Relaxed structures from a DFT study of the reaction O-H* + AlMe2(OiPr) → O-AlMe2* + iPrOH (first ligand exchange) on hydroxylated α-Al2O3(0001), with 15.3 bridging OH per nm²

They can include metastable forms, forms that only their symmetry keeps from distorting, and reference structures, such as a clean host or a free molecule. Many lattices were held, and may come from another functional. Learned potentials proposed many of the starting structures, and made any amorphous part.

A slab (50 Al, 5 C, 34 H and 85 O atoms), relaxed in r2SCAN+rVV10 with the first 35 atoms held:
174
Lattice="12.5758 0 0 -6.2879 10.891 0 0 0 25" pbc="T T F"
Al 0.001 0 6
Al 8.085 1.556 6
Al 3.594 3.112 6
Al -0.897 4.668 6
Al 7.187 6.224 6
Al 2.696 7.78 6
Al -1.796 9.335 6
O 11.002 0.59 6.137
O 1.299 1.069 6.137
O 3.871 1.453 6.137
O 6.511 2.146 6.137
O 9.383 2.625 6.137
O -0.621 3.009 6.137
O 2.019 3.702 6.137
O 4.892 4.181 6.137
O 7.464 4.565 6.137
O -2.472 5.258 6.137
O 0.401 5.737 6.137
O 2.972 6.121 6.137
O 5.612 6.814 6.137
O -4.091 7.293 6.137
O -1.519 7.677 6.137
O 1.121 8.369 6.137
O 3.994 8.848 6.137
O 6.565 9.233 6.137
O -3.37 9.925 6.137
O -0.498 10.404 6.137
O 2.074 10.788 6.137
Al 5.39 1.038 7.002
Al 0.899 2.594 7.002
Al 8.984 4.149 7.002
Al 4.492 5.705 7.002
Al 0.001 7.261 7.002
Al -4.49 8.817 7.002
Al 3.594 10.373 7.002
Al 2.695 0.518 7.28
Al 10.78 2.074 7.28
Al 6.291 3.631 7.278
Al 1.797 5.188 7.278
Al -2.695 6.743 7.277
Al 5.39 8.299 7.28
Al 0.899 9.854 7.277
O 4.277 0.068 8.278
O 6.789 0.559 8.275
O 9.601 0.931 8.277
O -0.214 1.623 8.278
O 2.296 2.12 8.283
O 5.11 2.491 8.278
O 7.871 3.177 8.278
O 10.38 3.67 8.275
O 0.619 4.043 8.281
O 3.379 4.731 8.281
O 5.887 5.223 8.28
O 8.699 5.598 8.276
O -1.118 6.292 8.271
O 1.399 6.781 8.275
O 4.206 7.152 8.279
O 6.971 7.845 8.278
O -3.095 8.338 8.275
O -0.285 8.712 8.275
O 2.481 9.402 8.276
O 4.992 9.893 8.278
O -4.774 10.267 8.276
Al 3.6 3.111 9.143
Al -0.903 4.668 9.144
Al 7.188 6.222 9.149
Al -1.799 9.335 9.149
Al 0.002 0 9.152
Al 8.09 1.552 9.151
Al 2.694 7.781 9.152
Al 5.395 1.034 9.605
Al 0.898 2.596 9.613
Al 8.979 4.147 9.608
Al 4.493 5.705 9.607
Al -0.008 7.272 9.598
Al -4.495 8.815 9.608
Al 3.594 10.368 9.61
O 3.867 1.675 10.446
O 0.189 5.631 10.429
O 1.311 8.258 10.447
O 8.364 0.118 10.46
O 11.188 0.475 10.466
O 1.113 0.962 10.458
O 6.702 2.031 10.459
O 9.201 2.517 10.463
O -0.621 3.232 10.46
O 2.216 3.613 10.49
O 4.697 4.077 10.488
O 7.461 4.786 10.458
O -2.293 5.14 10.464
O 2.973 6.319 10.471
O 5.8 6.702 10.457
O 8.299 7.184 10.46
O -1.523 7.901 10.457
O 3.806 8.732 10.462
O 6.564 9.456 10.461
O -3.186 9.811 10.459
O -0.683 10.297 10.46
Al 1.735 5.209 11.342
Al 2.694 0.508 11.383
Al 10.784 2.07 11.389
Al 6.306 3.624 11.391
Al -2.694 6.737 11.385
Al 5.393 8.293 11.389
Al 0.904 9.846 11.382
Al 12.555 0.017 11.723
Al 8.07 1.57 11.719
Al 3.593 3.094 11.7
Al -0.923 4.678 11.716
Al 7.168 6.242 11.715
Al 2.676 7.788 11.727
Al -1.816 9.351 11.716
O 5.133 2.63 12.543
O 1.546 6.648 12.525
O 6.945 0.437 12.606
H 4.816 0.598 12.64
O 9.61 1.097 12.566
O -0.418 1.542 12.622
O 2.44 2.003 12.559
H 0.335 2.16 12.645
O 7.662 3.09 12.624
O -2.035 3.55 12.615
O 0.635 4.242 12.56
O 6.022 5.111 12.569
H 4.043 5.237 12.646
O 8.705 5.762 12.562
O -1.317 6.21 12.611
H -0.565 6.83 12.608
O 4.221 7.311 12.556
O 6.764 7.758 12.623
O -2.944 8.219 12.6
O -0.275 8.876 12.562
O 2.271 9.311 12.623
O 5.14 9.774 12.603
O -4.766 10.436 12.564
O -2.224 10.872 12.614
H 8.408 3.714 12.666
H 7.518 8.373 12.651
H 3.028 9.922 12.65
O 3.29 4.611 12.796
H 7.347 0.147 13.43
H 2.726 1.771 13.447
H -1.625 3.268 13.438
H -2.563 7.943 13.438
H 5.515 9.491 13.441
H 9.775 1.361 13.472
H 5.363 2.74 13.467
H 0.76 4.602 13.458
H 6.284 4.897 13.469
H 8.858 6.012 13.475
H 1.602 6.411 13.474
H 4.36 7.533 13.478
H -0.109 9.145 13.467
H -4.582 10.672 13.474
Al 3.142 4.486 14.672
O 1.644 5.42 14.838
H 5.129 6.24 14.969
H -0.987 5.019 15.099
H -0.152 7.357 15.098
H 3.653 1.924 15.199
H 1.904 2.228 15.213
C 2.883 2.674 15.431
H 5.59 4.629 15.507
C 4.746 5.335 15.454
H -0.08 3.733 15.939
H 1.353 7.788 15.937
C -0.374 4.785 15.978
C 0.854 5.685 15.987
C 0.463 7.154 15.982
H 2.924 2.785 16.524
H 4.542 5.603 16.5
H -0.983 4.94 16.874
H 1.447 5.475 16.893
H -0.112 7.417 16.874

A slab (50 Al, 2 C, 26 H and 84 O atoms), relaxed in r2SCAN+rVV10 with the first 35 atoms held:
162
Lattice="12.5758 0 0 -6.2879 10.891 0 0 0 25" pbc="T T F"
Al 0.001 0 6
Al 8.085 1.556 6
Al 3.594 3.112 6
Al -0.897 4.668 6
Al 7.187 6.224 6
Al 2.696 7.78 6
Al -1.796 9.335 6
O 11.002 0.59 6.137
O 1.299 1.069 6.137
O 3.871 1.453 6.137
O 6.511 2.146 6.137
O 9.383 2.625 6.137
O -0.621 3.009 6.137
O 2.019 3.702 6.137
O 4.892 4.181 6.137
O 7.464 4.565 6.137
O -2.472 5.258 6.137
O 0.401 5.737 6.137
O 2.972 6.121 6.137
O 5.612 6.814 6.137
O -4.091 7.293 6.137
O -1.519 7.677 6.137
O 1.121 8.369 6.137
O 3.994 8.848 6.137
O 6.565 9.233 6.137
O -3.37 9.925 6.137
O -0.498 10.404 6.137
O 2.074 10.789 6.137
Al 5.391 1.038 7.002
Al 0.899 2.594 7.002
Al 8.984 4.149 7.002
Al 4.492 5.705 7.002
Al 0.001 7.261 7.002
Al -4.491 8.817 7.002
Al 3.594 10.373 7.002
Al 2.697 0.52 7.279
Al 10.779 2.075 7.276
Al 6.287 3.631 7.281
Al 1.799 5.185 7.278
Al -2.697 6.741 7.278
Al 5.392 8.298 7.278
Al 0.899 9.857 7.278
O 4.281 0.065 8.284
O 6.788 0.557 8.279
O 9.598 0.931 8.275
O -0.214 1.623 8.275
O 2.298 2.114 8.275
O 5.107 2.486 8.279
O 7.867 3.177 8.276
O 10.377 3.671 8.268
O 0.615 4.048 8.277
O 3.374 4.735 8.285
O 5.885 5.225 8.273
O 8.697 5.6 8.274
O -1.111 6.291 8.281
O 1.398 6.785 8.282
O 4.202 7.153 8.277
O 6.974 7.849 8.272
O -3.087 8.338 8.277
O -0.278 8.71 8.287
O 2.475 9.402 8.28
O 4.993 9.897 8.272
O -4.768 10.269 8.273
Al 0.008 0 9.146
Al -0.906 4.661 9.14
Al 2.697 7.782 9.142
Al 8.084 1.558 9.151
Al 3.599 3.103 9.164
Al 7.183 6.223 9.152
Al -1.793 9.335 9.151
Al 5.39 1.038 9.617
Al 0.891 2.588 9.6
Al 8.968 4.151 9.607
Al 4.489 5.702 9.611
Al -0.001 7.264 9.606
Al -4.484 8.819 9.602
Al 3.599 10.385 9.601
O -0.633 3.241 10.438
O -2.291 5.152 10.45
O 5.799 6.718 10.433
O 3.819 8.746 10.438
O 6.578 9.471 10.443
O 8.367 0.123 10.456
O 11.193 0.484 10.458
O 1.119 0.967 10.459
O 3.88 1.678 10.476
O 6.692 2.032 10.468
O 9.197 2.52 10.453
O 2.206 3.572 10.451
O 4.686 4.077 10.468
O 7.454 4.787 10.454
O 0.221 5.652 10.477
O 2.952 6.345 10.484
O 8.293 7.187 10.451
O -1.515 7.895 10.476
O 1.308 8.242 10.503
O -3.173 9.814 10.46
O -0.668 10.286 10.479
Al 1.799 5.127 11.336
Al 2.71 0.523 11.389
Al 10.78 2.081 11.38
Al 6.278 3.635 11.412
Al -2.733 6.736 11.38
Al 5.431 8.319 11.357
Al 0.928 9.858 11.38
Al -0.01 0.037 11.715
Al 8.062 1.588 11.717
Al -0.945 4.701 11.702
Al 7.143 6.225 11.729
Al 2.753 7.813 11.7
Al -1.809 9.346 11.713
Al 3.568 3.166 11.764
O 0.589 4.254 12.507
O 8.687 5.756 12.541
O 4.29 7.346 12.511
O 6.949 0.421 12.604
O 9.604 1.105 12.561
O -0.419 1.558 12.611
O 2.446 1.991 12.609
H 0.339 2.168 12.627
O 5.099 2.679 12.608
O 7.646 3.092 12.61
O -2.051 3.563 12.595
O 3.111 4.672 12.637
O 6.026 5.104 12.59
H 5.116 5.44 12.607
O -1.374 6.208 12.627
H -0.746 6.941 12.627
O 6.781 7.779 12.595
O -2.957 8.23 12.586
H 7.554 8.37 12.62
O -0.258 8.826 12.627
O 2.3 9.32 12.606
O 5.152 9.793 12.584
O -4.759 10.441 12.553
O -2.198 10.861 12.631
H 4.823 0.611 12.666
H 8.368 3.739 12.677
H 3.044 9.949 12.652
O 1.736 6.724 12.854
H 0.968 7.263 13.102
H 7.357 0.181 13.441
H 2.828 1.721 13.449
H -1.662 3.297 13.433
H 4.456 7.543 13.435
H 5.524 9.496 13.42
H 9.769 1.377 13.465
H 5.336 3.075 13.452
H 0.735 4.348 13.455
H 8.827 5.917 13.474
H -2.661 7.957 13.457
H -0.194 9.272 13.477
H -4.594 10.675 13.467
Al 2.661 5.588 14.071
H 5.089 6.283 14.866
H 0.214 5.237 15.117
C 4.059 6.369 15.232
H 1.157 3.76 15.314
C 1.234 4.857 15.278
H 3.872 7.433 15.447
H 4.035 5.877 16.211
H 1.501 5.155 16.299

A slab (50 Al, 2 C, 26 H and 84 O atoms), relaxed in r2SCAN+rVV10 with the first 35 atoms held:
162
Lattice="12.5758 0 0 -6.2879 10.891 0 0 0 25" pbc="T T F"
Al 0.001 0 6
Al 8.085 1.556 6
Al 3.594 3.112 6
Al -0.897 4.668 6
Al 7.187 6.224 6
Al 2.696 7.78 6
Al -1.796 9.335 6
O 11.002 0.59 6.137
O 1.299 1.069 6.137
O 3.871 1.453 6.137
O 6.511 2.146 6.137
O 9.383 2.625 6.137
O -0.621 3.009 6.137
O 2.019 3.702 6.137
O 4.892 4.181 6.137
O 7.464 4.565 6.137
O -2.472 5.258 6.137
O 0.401 5.737 6.137
O 2.972 6.121 6.137
O 5.612 6.814 6.137
O -4.091 7.293 6.137
O -1.519 7.677 6.137
O 1.121 8.369 6.137
O 3.994 8.848 6.137
O 6.565 9.233 6.137
O -3.37 9.925 6.137
O -0.498 10.404 6.137
O 2.074 10.789 6.137
Al 5.391 1.038 7.002
Al 0.899 2.594 7.002
Al 8.984 4.149 7.002
Al 4.492 5.705 7.002
Al 0.001 7.261 7.002
Al -4.491 8.817 7.002
Al 3.594 10.373 7.002
Al 2.697 0.52 7.279
Al 10.779 2.075 7.276
Al 6.287 3.631 7.28
Al 1.799 5.185 7.278
Al -2.696 6.741 7.278
Al 5.392 8.298 7.278
Al 0.899 9.857 7.278
O 4.281 0.065 8.283
O 6.788 0.557 8.279
O 9.598 0.931 8.275
O -0.214 1.623 8.275
O 2.298 2.114 8.275
O 5.107 2.486 8.279
O 7.867 3.177 8.276
O 10.377 3.671 8.269
O 0.615 4.048 8.277
O 3.373 4.735 8.285
O 5.885 5.226 8.273
O 8.698 5.6 8.274
O -1.111 6.291 8.281
O 1.398 6.785 8.282
O 4.201 7.153 8.277
O 6.974 7.849 8.271
O -3.087 8.338 8.277
O -0.278 8.71 8.287
O 2.474 9.402 8.281
O 4.992 9.897 8.272
O -4.768 10.268 8.273
Al 0.008 0 9.146
Al -0.905 4.661 9.141
Al 2.697 7.783 9.142
Al 8.084 1.558 9.151
Al 3.6 3.103 9.163
Al 7.183 6.223 9.15
Al -1.793 9.335 9.151
Al 5.391 1.039 9.617
Al 0.891 2.587 9.6
Al 8.969 4.151 9.607
Al 4.488 5.702 9.61
Al -0.001 7.264 9.606
Al -4.484 8.819 9.602
Al 3.599 10.385 9.601
O -0.631 3.242 10.44
O 5.798 6.718 10.432
O 8.293 7.187 10.45
O 3.819 8.746 10.439
O 6.577 9.471 10.443
O 8.367 0.123 10.456
O 11.193 0.485 10.458
O 1.119 0.967 10.459
O 3.88 1.677 10.476
O 6.693 2.032 10.468
O 9.197 2.519 10.453
O 2.206 3.571 10.451
O 4.687 4.076 10.466
O 7.454 4.787 10.453
O -2.291 5.152 10.452
O 0.221 5.652 10.478
O 2.951 6.346 10.485
O -1.516 7.895 10.477
O 1.308 8.242 10.505
O -3.173 9.815 10.46
O -0.668 10.287 10.478
Al 1.8 5.125 11.335
Al 2.709 0.522 11.39
Al 10.78 2.082 11.381
Al 6.279 3.635 11.411
Al -2.733 6.735 11.381
Al 5.431 8.319 11.357
Al 0.928 9.858 11.381
Al -0.011 0.037 11.715
Al 8.063 1.588 11.717
Al -0.942 4.702 11.705
Al 7.141 6.226 11.725
Al 2.752 7.814 11.701
Al -1.809 9.346 11.713
Al 3.569 3.165 11.762
O 0.592 4.259 12.516
O 8.683 5.757 12.542
O 4.289 7.346 12.513
O 6.949 0.422 12.604
O 9.605 1.106 12.561
O -0.42 1.559 12.611
O 2.447 1.992 12.607
H 0.337 2.17 12.631
O 5.1 2.679 12.607
O 7.646 3.093 12.609
O -2.05 3.563 12.595
O 3.115 4.673 12.63
O 6.026 5.105 12.588
H 5.116 5.439 12.604
O -1.374 6.21 12.628
H -0.746 6.943 12.627
O 6.781 7.779 12.594
O -2.958 8.231 12.585
H 7.552 8.371 12.618
O -0.258 8.827 12.627
O 2.3 9.321 12.607
O 5.152 9.793 12.584
O -4.759 10.442 12.553
O -2.198 10.861 12.631
H 4.822 0.611 12.666
H 8.367 3.741 12.679
H 3.044 9.949 12.652
O 1.738 6.726 12.863
H 0.97 7.264 13.113
H 7.359 0.181 13.441
H 2.824 1.723 13.45
H -1.662 3.293 13.432
H 4.458 7.547 13.436
H 5.523 9.497 13.42
H 9.77 1.376 13.465
H 5.338 3.074 13.451
H 0.736 4.382 13.464
H 8.805 5.935 13.474
H -2.664 7.961 13.458
H -0.197 9.276 13.477
H -4.594 10.674 13.468
Al 2.674 5.588 14.065
H 5.104 6.261 14.866
H 0.242 4.759 15.118
C 4.075 6.356 15.23
C 1.316 4.84 15.332
H 3.896 7.422 15.444
H 1.636 3.852 15.691
H 1.372 5.497 16.211
H 4.043 5.865 16.21

A slab (50 Al, 2 C, 26 H and 84 O atoms), relaxed in r2SCAN+rVV10 with the first 35 atoms held:
162
Lattice="12.5758 0 0 -6.2879 10.891 0 0 0 25" pbc="T T F"
Al 0.001 0 6
Al 8.085 1.556 6
Al 3.594 3.112 6
Al -0.897 4.668 6
Al 7.187 6.224 6
Al 2.696 7.78 6
Al -1.796 9.335 6
O 11.002 0.59 6.137
O 1.299 1.069 6.137
O 3.871 1.453 6.137
O 6.511 2.146 6.137
O 9.383 2.625 6.137
O -0.621 3.009 6.137
O 2.019 3.702 6.137
O 4.892 4.181 6.137
O 7.464 4.565 6.137
O -2.472 5.258 6.137
O 0.401 5.737 6.137
O 2.972 6.121 6.137
O 5.612 6.814 6.137
O -4.091 7.293 6.137
O -1.519 7.677 6.137
O 1.121 8.369 6.137
O 3.994 8.848 6.137
O 6.565 9.233 6.137
O -3.37 9.925 6.137
O -0.498 10.404 6.137
O 2.074 10.789 6.137
Al 5.391 1.038 7.002
Al 0.899 2.594 7.002
Al 8.984 4.149 7.002
Al 4.492 5.705 7.002
Al 0.001 7.261 7.002
Al -4.491 8.817 7.002
Al 3.594 10.373 7.002
Al 2.695 0.519 7.281
Al 10.78 2.073 7.278
Al 6.29 3.63 7.278
Al 1.798 5.189 7.278
Al -2.696 6.743 7.275
Al 5.39 8.299 7.28
Al 0.9 9.854 7.278
O 4.276 0.069 8.282
O 6.787 0.558 8.276
O 9.599 0.93 8.276
O -0.212 1.623 8.276
O 2.297 2.121 8.287
O 5.109 2.489 8.284
O 7.869 3.175 8.279
O 10.377 3.669 8.269
O 0.621 4.045 8.282
O 3.381 4.729 8.283
O 5.889 5.221 8.279
O 8.698 5.598 8.274
O -1.119 6.291 8.27
O 1.398 6.784 8.275
O 4.208 7.151 8.276
O 6.973 7.846 8.276
O -3.093 8.34 8.274
O -0.284 8.712 8.278
O 2.476 9.4 8.276
O 4.993 9.894 8.273
O -4.772 10.27 8.277
Al 0.002 0 9.149
Al -0.907 4.666 9.135
Al 7.189 6.223 9.147
Al 8.089 1.549 9.15
Al 3.601 3.111 9.155
Al 2.698 7.782 9.161
Al -1.799 9.335 9.152
Al 5.392 1.032 9.609
Al 0.899 2.597 9.612
Al 8.976 4.144 9.605
Al 4.495 5.706 9.605
Al -0.01 7.273 9.596
Al -4.491 8.817 9.607
Al 3.593 10.366 9.608
O -0.635 3.229 10.436
O 0.188 5.639 10.432
O 5.809 6.7 10.447
O 3.8 8.734 10.449
O 8.361 0.114 10.458
O 11.191 0.475 10.457
O 1.119 0.97 10.467
O 3.867 1.679 10.463
O 6.7 2.027 10.461
O 9.195 2.514 10.46
O 2.222 3.612 10.498
O 4.699 4.082 10.496
O 7.461 4.785 10.461
O -2.295 5.141 10.457
O 2.97 6.32 10.454
O 8.303 7.184 10.458
O -1.525 7.9 10.455
O 1.306 8.235 10.472
O 6.568 9.462 10.453
O -3.182 9.811 10.464
O -0.679 10.293 10.465
Al 1.736 5.229 11.32
Al 2.7 0.509 11.389
Al 10.78 2.065 11.381
Al 6.305 3.618 11.379
Al -2.69 6.736 11.386
Al 5.391 8.306 11.366
Al 0.913 9.836 11.386
Al 12.558 0.021 11.72
Al 8.067 1.564 11.721
Al 3.582 3.109 11.733
Al -0.93 4.672 11.697
Al 7.166 6.25 11.71
Al -1.808 9.345 11.72
Al 2.662 7.748 11.758
O 5.139 2.629 12.547
O 0.639 4.183 12.479
O 4.263 7.332 12.499
O 6.947 0.427 12.607
H 4.835 0.586 12.639
O 9.609 1.096 12.557
O -0.422 1.545 12.615
O 2.459 1.999 12.623
H 0.326 2.168 12.629
O 7.664 3.093 12.62
O -2.043 3.549 12.598
H 8.424 3.703 12.647
O 6.03 5.11 12.602
O 8.701 5.765 12.563
O -1.311 6.192 12.61
O 6.77 7.77 12.61
O -2.933 8.213 12.605
H 7.527 8.381 12.641
O -0.264 8.856 12.558
O 2.273 9.296 12.624
O 5.138 9.786 12.591
H 3.046 9.887 12.646
O -4.763 10.436 12.56
O -2.213 10.868 12.621
H 4.21 5.101 12.692
O 1.688 6.541 12.679
H -0.553 6.803 12.65
O 3.35 4.622 12.826
H 7.347 0.135 13.431
H -1.666 3.279 13.439
H 0.702 4.371 13.426
H 6.414 4.832 13.44
H 4.447 7.482 13.427
H -2.547 7.934 13.439
H 5.489 9.484 13.433
H 9.793 1.32 13.469
H 2.842 1.702 13.453
H 5.342 2.805 13.466
H 8.857 6.026 13.471
H -0.082 9.085 13.47
H -4.602 10.669 13.475
Al 2.445 5.72 14.065
H 4.777 6.483 15.058
H 1.22 3.591 15.151
C 1.197 4.685 15.247
H 0.141 4.987 15.194
H 3.579 7.77 15.223
C 3.714 6.679 15.256
H 1.505 4.895 16.278
H 3.548 6.394 16.301

A slab (50 Al, 2 C, 26 H and 84 O atoms), relaxed in r2SCAN+rVV10 with the first 35 atoms held:
162
Lattice="12.5758 0 0 -6.2879 10.891 0 0 0 25" pbc="T T F"
Al 0.001 0 6
Al 8.085 1.556 6
Al 3.594 3.112 6
Al -0.897 4.668 6
Al 7.187 6.224 6
Al 2.696 7.78 6
Al -1.796 9.335 6
O 11.002 0.59 6.137
O 1.299 1.069 6.137
O 3.871 1.453 6.137
O 6.511 2.146 6.137
O 9.383 2.625 6.137
O -0.621 3.009 6.137
O 2.019 3.702 6.137
O 4.892 4.181 6.137
O 7.464 4.565 6.137
O -2.472 5.258 6.137
O 0.401 5.737 6.137
O 2.972 6.121 6.137
O 5.612 6.814 6.137
O -4.091 7.293 6.137
O -1.519 7.677 6.137
O 1.121 8.369 6.137
O 3.994 8.848 6.137
O 6.565 9.233 6.137
O -3.37 9.925 6.137
O -0.498 10.404 6.137
O 2.074 10.788 6.137
Al 5.39 1.038 7.002
Al 0.899 2.594 7.002
Al 8.984 4.149 7.002
Al 4.492 5.705 7.002
Al 0.001 7.261 7.002
Al -4.49 8.817 7.002
Al 3.594 10.373 7.002
Al 2.697 0.521 7.279
Al 10.778 2.075 7.276
Al 6.288 3.632 7.281
Al 1.799 5.185 7.279
Al -2.696 6.741 7.278
Al 5.392 8.298 7.278
Al 0.899 9.857 7.278
O 4.281 0.066 8.284
O 6.788 0.557 8.279
O 9.598 0.931 8.275
O -0.214 1.623 8.275
O 2.298 2.114 8.275
O 5.107 2.486 8.279
O 7.867 3.177 8.276
O 10.377 3.671 8.268
O 0.615 4.049 8.278
O 3.373 4.735 8.286
O 5.885 5.226 8.273
O 8.697 5.6 8.274
O -1.111 6.291 8.281
O 1.398 6.785 8.283
O 4.202 7.153 8.277
O 6.974 7.849 8.272
O -3.087 8.338 8.277
O -0.278 8.71 8.287
O 2.474 9.402 8.281
O 4.993 9.897 8.273
O -4.768 10.269 8.273
Al 0.008 0 9.147
Al -0.906 4.661 9.141
Al 2.697 7.782 9.142
Al 8.084 1.558 9.151
Al 3.599 3.103 9.164
Al 7.183 6.223 9.152
Al -1.794 9.335 9.151
Al 5.39 1.038 9.617
Al 0.891 2.588 9.601
Al 8.968 4.151 9.608
Al 4.488 5.702 9.611
Al -0.001 7.264 9.606
Al -4.485 8.819 9.602
Al 3.599 10.385 9.601
O -0.633 3.241 10.439
O 5.798 6.718 10.433
O 3.818 8.746 10.439
O 6.577 9.471 10.444
O 8.367 0.123 10.457
O 11.193 0.485 10.458
O 1.118 0.968 10.459
O 3.879 1.677 10.477
O 6.692 2.031 10.469
O 9.197 2.519 10.454
O 2.206 3.572 10.452
O 4.687 4.076 10.467
O 7.453 4.787 10.454
O -2.291 5.152 10.451
O 0.221 5.652 10.479
O 2.952 6.345 10.484
O 8.292 7.187 10.451
O -1.516 7.895 10.477
O 1.308 8.241 10.505
O -3.173 9.815 10.46
O -0.668 10.286 10.479
Al 1.8 5.128 11.338
Al 2.709 0.523 11.39
Al 10.779 2.081 11.381
Al 6.279 3.635 11.412
Al -2.734 6.736 11.381
Al 5.43 8.319 11.357
Al 0.928 9.858 11.381
Al -0.011 0.037 11.716
Al 8.062 1.587 11.717
Al -0.944 4.702 11.704
Al 7.141 6.226 11.728
Al 2.752 7.812 11.701
Al -1.809 9.346 11.713
Al 3.569 3.165 11.763
O 0.59 4.255 12.51
O 8.685 5.756 12.541
O 4.289 7.346 12.51
O 6.949 0.421 12.605
O 9.604 1.105 12.562
O -0.42 1.559 12.612
O 2.447 1.991 12.61
H 0.338 2.169 12.628
O 5.1 2.678 12.607
O 7.646 3.092 12.61
O -2.051 3.564 12.595
O 3.115 4.672 12.635
O 6.026 5.104 12.59
H 5.114 5.438 12.607
O -1.375 6.209 12.629
H -0.751 6.945 12.629
O 6.78 7.779 12.595
O -2.96 8.232 12.584
H 7.553 8.371 12.619
O -0.259 8.825 12.627
O 2.299 9.319 12.608
O 5.151 9.793 12.584
O -4.76 10.443 12.555
O -2.198 10.861 12.631
H 4.823 0.611 12.666
H 8.368 3.739 12.677
H 3.044 9.947 12.653
O 1.736 6.72 12.856
H 0.964 7.255 13.101
H 7.357 0.18 13.442
H 2.832 1.719 13.448
H -1.664 3.298 13.434
H 4.456 7.537 13.435
H 5.521 9.495 13.42
H 9.768 1.376 13.466
H 5.338 3.075 13.451
H 0.737 4.344 13.459
H 8.82 5.921 13.475
H -2.671 7.963 13.459
H -0.195 9.271 13.478
H -4.598 10.683 13.468
Al 2.666 5.583 14.072
H 5.087 6.319 14.866
H 0.236 5.202 15.144
C 4.055 6.382 15.231
H 1.189 3.728 15.305
C 1.259 4.826 15.286
H 3.845 7.44 15.456
H 4.04 5.88 16.205
H 1.539 5.113 16.306

A slab (50 Al, 2 C, 26 H and 84 O atoms), relaxed in r2SCAN+rVV10 with the first 35 atoms held:
162
Lattice="12.5758 0 0 -6.2879 10.891 0 0 0 25" pbc="T T F"
Al 0.001 0 6
Al 8.085 1.556 6
Al 3.594 3.112 6
Al -0.897 4.668 6
Al 7.187 6.224 6
Al 2.696 7.78 6
Al -1.796 9.335 6
O 11.002 0.59 6.137
O 1.299 1.069 6.137
O 3.871 1.453 6.137
O 6.511 2.146 6.137
O 9.383 2.625 6.137
O -0.621 3.009 6.137
O 2.019 3.702 6.137
O 4.892 4.181 6.137
O 7.464 4.565 6.137
O -2.472 5.258 6.137
O 0.401 5.737 6.137
O 2.972 6.121 6.137
O 5.612 6.814 6.137
O -4.091 7.293 6.137
O -1.519 7.677 6.137
O 1.121 8.369 6.137
O 3.994 8.848 6.137
O 6.565 9.233 6.137
O -3.37 9.925 6.137
O -0.498 10.404 6.137
O 2.074 10.788 6.137
Al 5.39 1.038 7.002
Al 0.899 2.594 7.002
Al 8.984 4.149 7.002
Al 4.492 5.705 7.002
Al 0.001 7.261 7.002
Al -4.49 8.817 7.002
Al 3.594 10.373 7.002
Al 2.695 0.52 7.277
Al 10.78 2.075 7.278
Al 6.29 3.632 7.278
Al 1.798 5.191 7.279
Al -2.694 6.741 7.275
Al 5.387 8.298 7.28
Al 0.902 9.853 7.279
O 4.273 0.069 8.29
O 6.786 0.559 8.275
O 9.601 0.932 8.276
O -0.212 1.622 8.28
O 2.299 2.118 8.282
O 5.099 2.483 8.287
O 7.869 3.178 8.274
O 10.382 3.673 8.271
O 0.621 4.044 8.28
O 3.372 4.735 8.278
O 5.887 5.225 8.274
O 8.699 5.6 8.272
O -1.111 6.292 8.277
O 1.4 6.784 8.277
O 4.208 7.154 8.281
O 6.971 7.846 8.278
O -3.091 8.335 8.268
O -0.277 8.712 8.275
O 2.481 9.402 8.279
O 4.993 9.893 8.276
O -4.773 10.269 8.282
Al 8.089 1.555 9.147
Al 3.588 3.125 9.148
Al -0.895 4.671 9.145
Al 7.184 6.216 9.148
Al -1.784 9.32 9.14
Al 2.697 7.78 9.166
Al 6.282 10.888 9.154
Al 5.397 1.043 9.606
Al 0.891 2.609 9.607
Al 8.984 4.153 9.6
Al 4.486 5.719 9.617
Al 0.015 7.253 9.614
Al -4.508 8.798 9.593
Al 3.592 10.369 9.613
O -0.634 3.232 10.447
O 4.705 4.076 10.448
O 7.47 4.796 10.45
O -2.287 5.154 10.449
O -3.176 9.778 10.436
O 8.361 0.126 10.456
O 11.195 0.482 10.463
O 1.125 0.987 10.468
O 3.838 1.682 10.497
O 6.7 2.04 10.45
O 9.196 2.522 10.451
O 2.203 3.573 10.503
O 0.219 5.625 10.465
O 2.963 6.33 10.468
O 5.808 6.709 10.459
O 8.312 7.187 10.45
O -1.507 7.905 10.46
O 1.311 8.256 10.467
O 3.81 8.744 10.462
O 6.578 9.473 10.469
O -0.686 10.305 10.467
Al 2.701 0.443 11.246
Al 10.769 2.077 11.379
Al 6.311 3.651 11.381
Al 1.806 5.178 11.441
Al -2.683 6.751 11.378
Al 5.391 8.299 11.419
Al 0.92 9.85 11.388
Al 12.548 0.033 11.739
Al 8.06 1.584 11.714
Al 3.617 3.181 11.716
Al -0.936 4.69 11.696
Al 7.187 6.259 11.714
Al 2.7 7.783 11.743
Al -1.797 9.361 11.718
H 4.834 0.638 12.547
O 5.164 2.663 12.508
O 8.727 5.785 12.55
O -4.722 10.573 12.538
O 4.048 0.055 12.568
O 6.935 0.451 12.596
O 9.599 1.103 12.555
O -0.442 1.56 12.62
O 7.672 3.112 12.608
O 10.505 3.566 12.583
H 8.434 3.716 12.641
O 0.571 4.191 12.564
O 6.039 5.146 12.569
O -1.319 6.216 12.613
O 1.534 6.671 12.609
H -0.548 6.812 12.636
O 4.235 7.378 12.604
O 6.803 7.784 12.605
O -2.937 8.252 12.601
H 7.573 8.374 12.623
O -0.276 8.905 12.577
O 2.273 9.319 12.614
O 5.148 9.786 12.598
H 0.265 2.224 12.67
O 3.138 4.633 12.681
H 4.42 6.427 12.693
H 3.035 9.923 12.655
O 2.623 2.236 13.132
H 7.318 0.183 13.436
H 3.148 1.482 13.448
H 5.336 2.837 13.437
H -1.702 3.307 13.432
H -2.551 7.949 13.428
H 9.777 1.349 13.463
H 0.629 4.492 13.481
H 6.301 4.893 13.458
H 8.892 6.001 13.468
H 1.871 6.454 13.484
H -0.085 9.146 13.483
H 5.381 9.421 13.455
H -4.533 10.731 13.462
Al 2.838 3.772 14.203
H 0.491 4.974 15.137
H 4.923 2.469 15.275
C 4.387 3.421 15.403
H 5.142 4.218 15.351
C 1.395 4.417 15.419
H 1.04 3.548 15.989
H 1.904 5.054 16.154
H 4.049 3.417 16.446
